Relaxed structures from a DFT study of the Al-terminated θ-CuAl2(110) / 7 atomic planes of N-terminated rock-salt TiN(111) / Al-terminated θ-CuAl2(110) junction

They can include metastable forms and reference structures, such as a clean host or a free molecule. Learned potentials proposed many of the starting structures, and made any amorphous part.

The stack (Al148Cu88N76Ti57), relaxed in r2SCAN under constraints:
369
Lattice="12.8327 0 0 -6.3203 11.2337 0 0 0 45" pbc="T T F"
Al 2.656 1.118 6.5
Al 10.92 2.723 6.5
Al 6.35 4.328 6.5
Al 1.781 5.932 6.5
Al -2.789 7.537 6.5
Al 5.475 9.142 6.5
Al 0.905 10.747 6.5
Cu 11.357 0.315 7.26
Cu 9.073 1.118 7.26
Cu 6.788 1.92 7.26
Cu 4.503 2.723 7.26
Cu 2.219 3.525 7.26
Cu -0.066 4.328 7.26
Cu -2.351 5.13 7.26
Cu 8.197 5.932 7.26
Cu 5.912 6.735 7.26
Cu 3.628 7.537 7.26
Cu 1.343 8.34 7.26
Cu -0.942 9.142 7.26
Cu -3.226 9.944 7.26
Cu -5.511 10.747 7.26
Al 4.941 0.315 8.019
Al 0.372 1.92 8.019
Al 8.635 3.525 8.019
Al 4.065 5.13 8.019
Al -0.504 6.735 8.019
Al 7.759 8.34 8.019
Al 3.19 9.944 8.019
Al 7.675 0.792 9.372
Al 10.47 1.444 9.372
Al 3.105 2.396 9.372
Al 5.901 3.049 9.372
Al -1.464 4.001 9.372
Al 1.332 4.654 9.372
Al 6.799 5.606 9.372
Al -3.238 6.259 9.372
Al 2.23 7.211 9.372
Al 5.026 7.864 9.372
Al -2.34 8.816 9.372
Al 0.456 9.468 9.372
Al 5.924 10.42 9.372
Al -4.113 11.073 9.372
Al 4.941 0.315 10.725
Al 0.372 1.92 10.725
Al 8.635 3.525 10.725
Al 4.065 5.13 10.725
Al -0.504 6.735 10.725
Al 7.759 8.34 10.725
Al 3.19 9.944 10.725
Cu 11.357 0.334 11.511
Cu 9.07 1.13 11.455
Cu 6.778 1.918 11.481
Cu 4.485 2.726 11.453
Cu 2.197 3.513 11.456
Cu -0.079 4.317 11.473
Cu -2.353 5.125 11.497
Cu 8.211 5.931 11.49
Cu 5.921 6.738 11.476
Cu 3.653 7.555 11.498
Cu 1.357 8.353 11.484
Cu -0.938 9.131 11.465
Cu -3.229 9.929 11.456
Cu -5.514 10.745 11.477
Al 1.784 5.924 12.125
Al 2.631 1.113 12.19
Al 6.352 4.332 12.167
Al 10.911 2.745 12.347
Al -2.789 7.527 12.279
Al 5.506 9.145 12.251
Al 0.898 10.751 12.268
Al 9.936 0.084 13.543
Al 5.399 1.645 13.532
Al 3.57 3.864 13.532
Al -1.861 10.21 13.518
Al -0.051 0.614 13.619
Al 8.178 2.32 13.553
Al 0.804 3.214 13.619
Al -0.932 5.393 13.614
Al 4.523 6.411 13.622
Al 7.315 7.056 13.572
Al -0.062 7.958 13.564
Al 2.693 8.597 13.602
Al -4.661 9.676 13.599
Al 9.133 4.874 13.669
Al 1.811 5.947 14.782
Al 2.544 1.206 14.919
Al 6.334 4.359 14.861
Al -3.072 7.692 15.039
Al 5.511 9.127 15
Al 0.9 10.76 15.029
Al 10.961 2.901 15.185
Cu 4.503 2.765 15.528
Cu 4.954 0.321 15.614
Cu 11.377 0.347 15.594
Cu 9.112 1.31 15.606
Cu 2.205 3.578 15.649
Cu 5.936 6.744 15.615
Cu -1.016 9.023 15.556
Cu 3.178 9.999 15.599
Cu -3.306 10.105 15.577
Cu 6.806 2.006 15.665
Cu 8.155 5.914 15.716
Cu 3.598 7.524 15.726
Cu 1.268 8.252 15.728
Cu -0.01 4.453 15.808
Cu -2.258 5.411 15.758
Cu 1.817 5.841 17.165
Al -0.866 6.978 17.451
Al 8.505 0.008 17.631
Al 3.429 0.566 17.607
Al 0.935 2.459 17.563
Al 8.896 2.868 17.572
Al 3.746 3.632 17.629
Al 6.498 4.771 17.58
Al 6.839 7.678 17.617
Al -3.295 8.914 17.635
Al 4.41 9.393 17.635
Al -0.521 10.123 17.633
N 2.754 2.16 18.514
N 8.135 4.423 18.517
N -1.57 8.679 18.521
N 5.421 3.485 18.613
N 0.698 6.893 18.613
N 8.499 7.639 18.598
N 6.099 9.195 18.562
N 1.08 9.985 18.628
N 5.037 0.343 18.676
N 0.089 1.093 18.667
N 7.891 1.551 18.666
N 10.414 2.774 18.738
N 0.42 3.869 18.741
N 3.099 5.08 18.672
N -1.894 5.818 18.676
N 5.933 6.301 18.659
N 3.501 8.136 18.744
N -3.842 10.471 18.676
N 3.783 10.945 18.663
Ti 2.476 6.717 19.639
Ti 9.899 4.444 19.666
Ti -0.229 5.446 19.737
Ti 5.576 10.92 19.683
Ti -0.725 2.587 19.757
Ti 7.114 3.123 19.847
Ti -2.613 7.303 19.831
Ti 0.144 8.466 19.828
Ti 6.765 0.293 19.881
Ti 1.705 0.796 19.86
Ti 9.539 1.371 19.888
Ti 4.497 1.997 19.858
Ti 2.077 3.748 19.914
Ti 4.802 5.007 19.87
Ti 7.563 6.125 19.866
Ti 5.139 7.86 19.892
Ti -4.997 9.166 19.857
Ti 2.762 9.622 19.908
Ti -2.251 10.265 19.993
N 11.191 1.175 21.049
N -1.305 4.15 21.022
N 1.426 5.327 21.035
N 9.223 5.919 21.017
N -0.917 7.11 21.046
N 1.786 8.251 21.05
N -5.639 10.687 21.044
N 8.452 0.014 21.098
N 3.415 0.629 21.1
N 6.116 1.798 21.099
N 1.062 2.371 21.094
N 8.818 2.958 21.068
N 3.793 3.565 21.078
N 6.505 4.753 21.061
N 4.114 6.522 21.065
N 6.865 7.713 21.059
N -3.283 8.894 21.084
N 4.503 9.477 21.073
N -0.545 10.056 21.086
Ti 5.112 0.423 22.334
Ti 0.033 0.992 22.268
Ti 7.786 1.578 22.323
Ti 2.775 2.192 22.318
Ti 10.499 2.774 22.316
Ti 5.487 3.363 22.279
Ti 0.379 3.946 22.277
Ti 8.201 4.559 22.272
Ti 3.121 5.145 22.328
Ti -1.958 5.714 22.261
Ti 5.843 6.333 22.298
Ti 0.776 6.91 22.251
Ti 8.572 7.517 22.264
Ti 3.47 8.066 22.298
Ti -1.583 8.686 22.298
Ti 6.197 9.305 22.297
Ti 1.095 9.854 22.331
Ti -3.943 10.461 22.344
Ti 3.823 11.039 22.297
N 9.481 1.384 23.534
N -0.639 2.573 23.517
N 7.169 3.179 23.527
N 2.092 3.766 23.501
N 9.871 4.339 23.496
N 4.795 4.963 23.547
N -0.261 5.509 23.495
N 7.535 6.123 23.497
N -2.621 7.315 23.509
N 5.163 7.894 23.522
N 0.117 8.478 23.511
N -4.952 9.12 23.546
N 2.801 9.658 23.536
N -2.249 10.261 23.549
N 5.553 10.849 23.53
N 6.764 0.218 23.578
N 1.728 0.811 23.56
N 4.459 1.987 23.574
N 2.473 6.685 23.551
Ti -0.916 7.106 24.602
Ti 8.424 0.013 24.729
Ti 11.185 1.131 24.726
Ti 1.077 2.389 24.681
Ti 8.873 3.015 24.748
Ti -1.343 4.141 24.737
Ti 6.448 4.766 24.707
Ti 1.449 5.341 24.735
Ti 9.222 5.844 24.714
Ti 6.905 7.749 24.688
Ti 1.831 8.205 24.739
Ti 4.527 9.511 24.703
Ti 3.879 3.55 24.839
Ti -3.31 8.905 24.768
Ti -0.554 10.068 24.764
Ti 3.383 0.691 24.858
Ti 6.088 1.693 24.929
Ti 4.091 6.452 24.912
Ti -5.642 10.654 24.956
N 5.048 0.319 25.919
N 0.055 1.058 25.923
N 2.734 2.269 25.854
N 5.573 3.363 25.857
N 8.096 4.586 25.929
N 3.065 5.045 25.929
N -1.883 5.794 25.92
N 5.883 6.426 25.932
N 0.676 6.9 25.919
N 6.166 9.236 25.851
N 3.734 11.07 25.937
N 10.565 2.653 25.982
N 8.586 7.386 25.967
N 3.567 8.176 26.033
N 1.167 9.732 25.997
N -3.865 10.478 25.982
N 7.852 1.715 26.079
N 0.4 3.978 26.08
N -1.596 8.692 26.074
Al 9.489 1.366 27.015
Al -0.592 2.505 26.965
Al 7.091 3.269 27.022
Al 2.219 3.678 27.032
Al -0.274 5.571 26.988
Al 7.481 6.129 26.964
Al -2.645 7.248 26.963
Al 5.257 7.978 26.961
Al 0.128 8.457 26.961
Al 2.827 9.693 26.978
Al -2.301 10.393 27.144
Cu 1.339 0.298 27.429
Cu 5.415 0.722 28.838
Cu 3.167 1.678 28.787
Cu 7.835 0.218 28.879
Cu 0.951 2.554 28.945
Cu 9.183 4.127 28.931
Cu -4.432 9.113 28.867
Cu 6.071 9.841 28.869
Cu 6.877 4.823 28.988
Cu -1.798 5.812 28.981
Cu 4.611 5.786 29
Cu 0.142 7.262 29.017
Cu 6.49 7.367 28.996
Cu -2.147 8.345 29.039
Cu 3.733 10.622 28.981
Cu -1.347 3.369 29.067
Al 5.028 3.233 29.411
Al 8.769 6.607 29.566
Al 4.158 8.239 29.596
Al -0.09 9.675 29.557
Al 9.655 1.774 29.734
Al 0.615 4.927 29.673
Al 1.344 0.186 29.812
Al 6.856 1.257 30.926
Al 4.088 0.737 30.98
Al 2.351 2.916 30.976
Al 7.81 3.811 31.04
Al 3.207 5.515 30.975
Al 1.497 7.688 30.995
Al 6.975 8.769 30.993
Al -3.103 9.407 31.032
Al 2.353 10.308 31.023
Al 5.145 10.955 30.973
Al -0.414 2.268 31.062
Al -2.243 4.488 31.063
Al 6.052 6.047 31.051
Al -1.304 7.157 31.076
Al 5.076 3.385 32.248
Al 8.769 6.613 32.325
Al 4.16 8.219 32.344
Al -0.377 9.836 32.316
Al 9.635 1.798 32.427
Al 0.524 5.017 32.402
Al 1.37 0.206 32.468
Cu 7.776 0.199 33.104
Cu 5.507 1.005 33.097
Cu 3.234 1.813 33.121
Cu 0.958 2.618 33.138
Cu -1.33 3.404 33.141
Cu 9.21 4.212 33.113
Cu 6.917 5 33.139
Cu 4.63 5.796 33.082
Cu 2.349 6.618 33.116
Cu 0.063 7.435 33.138
Cu -2.228 8.233 33.13
Cu -4.522 9.011 33.11
Cu 6.014 9.809 33.096
Cu 3.747 10.626 33.118
Al 11.922 1 33.868
Al 7.352 2.605 33.868
Al 2.783 4.21 33.868
Al -1.786 5.815 33.868
Al 6.477 7.419 33.868
Al 1.907 9.024 33.868
Al -2.662 10.629 33.868
Al 9.188 0.524 35.221
Al 1.823 1.476 35.221
Al 4.619 2.129 35.221
Al 10.086 3.081 35.221
Al 0.049 3.734 35.221
Al 5.517 4.686 35.221
Al 8.312 5.339 35.221
Al 0.947 6.291 35.221
Al 3.743 6.943 35.221
Al -3.622 7.895 35.221
Al -0.826 8.548 35.221
Al 4.641 9.5 35.221
Al -5.396 10.153 35.221
Al 0.072 11.105 35.221
Al 11.922 1 36.574
Al 7.352 2.605 36.574
Al 2.783 4.21 36.574
Al -1.786 5.815 36.574
Al 6.477 7.419 36.574
Al 1.907 9.024 36.574
Al -2.662 10.629 36.574
Cu 7.79 0.198 37.333
Cu 5.505 1 37.333
Cu 3.221 1.803 37.333
Cu 0.936 2.605 37.333
Cu -1.349 3.407 37.333
Cu 9.199 4.21 37.333
Cu 6.915 5.012 37.333
Cu 4.63 5.815 37.333
Cu 2.345 6.617 37.333
Cu 0.06 7.419 37.333
Cu -2.224 8.222 37.333
Cu -4.509 9.024 37.333
Cu 6.039 9.827 37.333
Cu 3.754 10.629 37.333
Al 1.374 0.198 38.093
Al 9.637 1.803 38.093
Al 5.068 3.407 38.093
Al 0.498 5.012 38.093
Al 8.761 6.617 38.093
Al 4.192 8.222 38.093
Al -0.377 9.827 38.093

The stack (Al148Cu88N76Ti57), relaxed in r2SCAN under constraints:
369
Lattice="12.8327 0 0 -6.3203 11.2337 0 0 0 45" pbc="T T F"
Al 2.656 1.118 6.5
Al 10.92 2.723 6.5
Al 6.35 4.328 6.5
Al 1.781 5.932 6.5
Al -2.789 7.537 6.5
Al 5.475 9.142 6.5
Al 0.905 10.747 6.5
Cu 11.357 0.315 7.26
Cu 9.073 1.118 7.26
Cu 6.788 1.92 7.26
Cu 4.503 2.723 7.26
Cu 2.219 3.525 7.26
Cu -0.066 4.328 7.26
Cu -2.351 5.13 7.26
Cu 8.197 5.932 7.26
Cu 5.912 6.735 7.26
Cu 3.628 7.537 7.26
Cu 1.343 8.34 7.26
Cu -0.942 9.142 7.26
Cu -3.226 9.944 7.26
Cu -5.511 10.747 7.26
Al 4.941 0.315 8.019
Al 0.372 1.92 8.019
Al 8.635 3.525 8.019
Al 4.065 5.13 8.019
Al -0.504 6.735 8.019
Al 7.759 8.34 8.019
Al 3.19 9.944 8.019
Al 7.675 0.792 9.372
Al 10.47 1.444 9.372
Al 3.105 2.396 9.372
Al 5.901 3.049 9.372
Al -1.464 4.001 9.372
Al 1.332 4.654 9.372
Al 6.799 5.606 9.372
Al -3.238 6.259 9.372
Al 2.23 7.211 9.372
Al 5.026 7.864 9.372
Al -2.34 8.816 9.372
Al 0.456 9.468 9.372
Al 5.924 10.42 9.372
Al -4.113 11.073 9.372
Al 4.941 0.315 10.725
Al 0.372 1.92 10.725
Al 8.635 3.525 10.725
Al 4.065 5.13 10.725
Al -0.504 6.735 10.725
Al 7.759 8.34 10.725
Al 3.19 9.944 10.725
Cu 11.357 0.321 11.516
Cu 9.079 1.134 11.47
Cu 6.779 1.917 11.474
Cu 4.477 2.724 11.452
Cu 2.192 3.517 11.453
Cu -0.083 4.323 11.471
Cu -2.359 5.121 11.475
Cu 8.205 5.932 11.488
Cu 5.911 6.728 11.466
Cu 3.646 7.556 11.496
Cu 1.36 8.358 11.478
Cu -0.936 9.136 11.451
Cu -3.228 9.937 11.45
Cu -5.51 10.744 11.473
Al 1.779 5.929 12.132
Al 2.631 1.121 12.238
Al 6.35 4.329 12.17
Al -2.779 7.53 12.246
Al 5.498 9.135 12.235
Al 10.927 2.74 12.339
Al 0.908 10.755 12.251
Al 5.386 1.631 13.517
Al 3.54 3.863 13.531
Al -0.05 7.982 13.545
Al -1.865 10.203 13.51
Al 10.014 0.173 13.61
Al -0.058 0.657 13.585
Al 8.16 2.344 13.556
Al 0.765 3.252 13.623
Al 9.113 4.918 13.643
Al -0.951 5.444 13.588
Al 4.495 6.42 13.616
Al 7.271 7.035 13.57
Al 2.703 8.646 13.595
Al -4.681 9.62 13.572
Al 1.8 5.976 14.79
Al 6.264 4.32 14.861
Al 2.445 1.234 14.99
Al -3.103 7.689 14.994
Al 5.503 9.083 15.015
Al 0.906 10.767 15.012
Al 10.722 3.057 15.131
Cu 4.437 2.721 15.507
Cu -1.029 9.016 15.545
Cu 4.941 0.308 15.595
Cu 9.078 1.297 15.595
Cu 5.894 6.677 15.625
Cu 3.223 10.038 15.575
Cu -3.295 10.073 15.583
Cu -5.609 10.752 15.631
Cu 6.758 1.996 15.651
Cu 2.174 3.63 15.659
Cu 8.123 5.909 15.703
Cu 3.585 7.556 15.727
Cu 1.257 8.278 15.716
Cu -0.065 4.46 15.772
Cu -2.271 5.492 15.751
Cu 1.816 5.789 17.17
Al -0.844 6.942 17.449
Al 3.458 0.528 17.602
Al 0.987 2.394 17.556
Al 8.939 2.832 17.568
Al 3.774 3.594 17.622
Al 6.529 4.734 17.574
Al 6.869 7.649 17.595
Al -3.272 8.884 17.629
Al 4.436 9.354 17.623
Al -0.493 10.087 17.621
Al 2.224 11.203 17.622
N 2.788 2.119 18.513
N 8.168 4.382 18.507
N -1.542 8.639 18.509
N 5.452 3.445 18.603
N 0.727 6.853 18.605
N 8.528 7.604 18.586
N 6.13 9.159 18.558
N 1.113 9.946 18.614
N 5.07 0.303 18.672
N 0.128 1.044 18.669
N 7.927 1.514 18.659
N 10.45 2.733 18.736
N 0.455 3.818 18.73
N 3.129 5.039 18.668
N -1.864 5.778 18.675
N 5.964 6.266 18.651
N 3.531 8.095 18.736
N -3.807 10.434 18.684
N 3.819 10.904 18.653
Ti 2.508 6.678 19.629
Ti -0.69 2.544 19.743
Ti 9.93 4.404 19.664
Ti -0.197 5.402 19.725
Ti 5.604 10.875 19.678
Ti 7.146 3.084 19.838
Ti -2.582 7.264 19.823
Ti 0.176 8.427 19.818
Ti 6.798 0.254 19.869
Ti 1.738 0.752 19.862
Ti 9.57 1.331 19.884
Ti 4.53 1.956 19.851
Ti 2.111 3.707 19.909
Ti 4.833 4.967 19.862
Ti 7.594 6.089 19.854
Ti 5.171 7.82 19.883
Ti -4.966 9.124 19.854
Ti 2.794 9.583 19.897
Ti -2.216 10.225 19.989
N 11.224 1.135 21.042
N -1.271 4.108 21.013
N 1.457 5.286 21.027
N 9.254 5.88 21.01
N -0.885 7.069 21.037
N 1.817 8.21 21.041
N -5.607 10.645 21.041
N 3.45 0.588 21.096
N 6.149 1.758 21.091
N 1.096 2.331 21.09
N 8.85 2.919 21.061
N 3.826 3.524 21.071
N 6.538 4.713 21.052
N 4.145 6.482 21.057
N 6.897 7.672 21.052
N -3.25 8.853 21.078
N 4.534 9.437 21.065
N -0.511 10.015 21.078
N 2.165 11.208 21.089
Ti 0.808 6.868 22.242
Ti 5.146 0.382 22.327
Ti 0.065 0.952 22.263
Ti 7.818 1.538 22.314
Ti 2.809 2.152 22.313
Ti 10.532 2.734 22.308
Ti 5.519 3.323 22.271
Ti 0.41 3.905 22.27
Ti 8.233 4.519 22.263
Ti 3.154 5.105 22.32
Ti -1.925 5.675 22.253
Ti 5.875 6.293 22.289
Ti 8.604 7.475 22.257
Ti 3.502 8.026 22.288
Ti -1.55 8.644 22.291
Ti 6.229 9.264 22.289
Ti 1.128 9.814 22.321
Ti -3.908 10.42 22.34
Ti 3.855 10.997 22.29
N 9.514 1.344 23.526
N -0.606 2.533 23.51
N 7.202 3.139 23.518
N 2.124 3.725 23.494
N 9.903 4.299 23.487
N 4.828 4.923 23.538
N -0.229 5.469 23.486
N 7.567 6.083 23.488
N 2.505 6.645 23.541
N -2.589 7.275 23.501
N 5.195 7.853 23.513
N 0.149 8.437 23.502
N -4.92 9.079 23.538
N 2.833 9.618 23.527
N -2.215 10.22 23.542
N 5.585 10.809 23.521
N 6.797 0.177 23.57
N 1.761 0.77 23.553
N 4.492 1.947 23.566
Ti -0.883 7.064 24.594
Ti 11.217 1.09 24.718
Ti 1.109 2.348 24.674
Ti 8.906 2.974 24.739
Ti -1.31 4.1 24.728
Ti 6.48 4.726 24.697
Ti 1.481 5.3 24.727
Ti 9.254 5.803 24.706
Ti 6.937 7.709 24.679
Ti 1.863 8.165 24.728
Ti 4.56 9.47 24.693
Ti 2.137 11.207 24.721
Ti 3.911 3.51 24.832
Ti -3.278 8.864 24.76
Ti -0.521 10.027 24.755
Ti 3.415 0.651 24.852
Ti 6.12 1.653 24.921
Ti 4.121 6.41 24.906
Ti -5.61 10.614 24.945
N 2.767 2.229 25.846
N 5.606 3.323 25.848
N 6.197 9.194 25.841
N 5.081 0.278 25.908
N 0.087 1.016 25.913
N 8.128 4.546 25.919
N 3.097 5.004 25.922
N -1.851 5.754 25.911
N 5.915 6.387 25.922
N 0.709 6.86 25.908
N 3.765 11.031 25.929
N 10.598 2.613 25.971
N 8.618 7.345 25.959
N 3.599 8.135 26.022
N 1.199 9.69 25.988
N -3.832 10.437 25.974
N 7.885 1.674 26.07
N 0.432 3.937 26.073
N -1.563 8.653 26.069
Al 9.521 1.329 27.01
Al -0.559 2.464 26.954
Al 7.126 3.229 27.011
Al 2.249 3.636 27.027
Al -0.241 5.533 26.979
Al 7.511 6.088 26.957
Al -2.613 7.208 26.954
Al 5.289 7.939 26.952
Al 0.162 8.415 26.953
Al 2.859 9.651 26.967
Al -2.266 10.35 27.134
Cu 1.355 0.232 27.422
Cu 5.426 0.649 28.837
Cu 3.187 1.621 28.783
Cu 7.85 0.149 28.873
Cu 0.971 2.5 28.936
Cu 9.196 4.056 28.924
Cu -4.427 9.05 28.862
Cu 6.083 9.779 28.863
Cu 6.896 4.767 28.977
Cu -1.79 5.745 28.969
Cu 4.621 5.715 28.993
Cu 0.145 7.2 29
Cu 6.5 7.302 28.989
Cu -2.146 8.277 29.045
Cu 3.75 10.56 28.979
Cu -1.332 3.302 29.059
Al 5.059 3.167 29.412
Al 8.78 6.543 29.56
Al 4.175 8.175 29.586
Al -0.079 9.606 29.55
Al 9.677 1.707 29.729
Al 0.622 4.872 29.666
Al 1.356 0.129 29.802
Al 6.864 1.185 30.921
Al 4.095 0.668 30.977
Al 2.363 2.849 30.973
Al 7.817 3.74 31.029
Al 3.22 5.444 30.971
Al 6.063 5.979 31.042
Al 1.507 7.611 30.983
Al 6.982 8.7 30.988
Al -3.1 9.341 31.03
Al 2.365 10.234 31.016
Al 5.158 10.891 30.972
Al -0.401 2.202 31.053
Al -2.232 4.42 31.054
Al -1.292 7.087 31.069
Al 5.084 3.317 32.247
Al 8.778 6.545 32.32
Al 4.169 8.15 32.337
Al -0.368 9.767 32.308
Al 9.643 1.728 32.42
Al 0.534 4.948 32.395
Al 1.38 0.137 32.459
Cu 7.786 0.131 33.094
Cu 5.516 0.936 33.091
Cu 3.243 1.744 33.115
Cu 0.967 2.55 33.131
Cu -1.321 3.336 33.133
Cu 9.219 4.144 33.103
Cu 6.928 4.932 33.13
Cu 4.641 5.73 33.076
Cu 2.359 6.551 33.109
Cu 0.074 7.367 33.13
Cu -2.217 8.164 33.123
Cu -4.513 8.943 33.103
Cu 6.024 9.742 33.091
Cu 3.756 10.557 33.111
Al 11.932 0.933 33.858
Al 7.362 2.538 33.858
Al 2.793 4.143 33.858
Al -1.776 5.747 33.858
Al 6.487 7.352 33.858
Al 1.917 8.957 33.858
Al -2.652 10.562 33.858
Al 9.198 0.457 35.211
Al 1.833 1.409 35.211
Al 4.629 2.062 35.211
Al 10.096 3.014 35.211
Al 0.059 3.667 35.211
Al 5.527 4.619 35.211
Al 8.323 5.271 35.211
Al 0.957 6.223 35.211
Al 3.753 6.876 35.211
Al -3.612 7.828 35.211
Al -0.816 8.481 35.211
Al 4.651 9.433 35.211
Al -5.386 10.086 35.211
Al 0.082 11.038 35.211
Al 11.932 0.933 36.564
Al 7.362 2.538 36.564
Al 2.793 4.143 36.564
Al -1.776 5.747 36.564
Al 6.487 7.352 36.564
Al 1.917 8.957 36.564
Al -2.652 10.562 36.564
Cu 7.8 0.131 37.323
Cu 5.515 0.933 37.323
Cu 3.231 1.735 37.323
Cu 0.946 2.538 37.323
Cu -1.339 3.34 37.323
Cu 9.209 4.143 37.323
Cu 6.925 4.945 37.323
Cu 4.64 5.747 37.323
Cu 2.355 6.55 37.323
Cu 0.071 7.352 37.323
Cu -2.214 8.155 37.323
Cu -4.499 8.957 37.323
Cu 6.049 9.759 37.323
Cu 3.764 10.562 37.323
Al 1.384 0.131 38.083
Al 9.647 1.735 38.083
Al 5.078 3.34 38.083
Al 0.508 4.945 38.083
Al 8.772 6.55 38.083
Al 4.202 8.155 38.083
Al -0.367 9.759 38.083
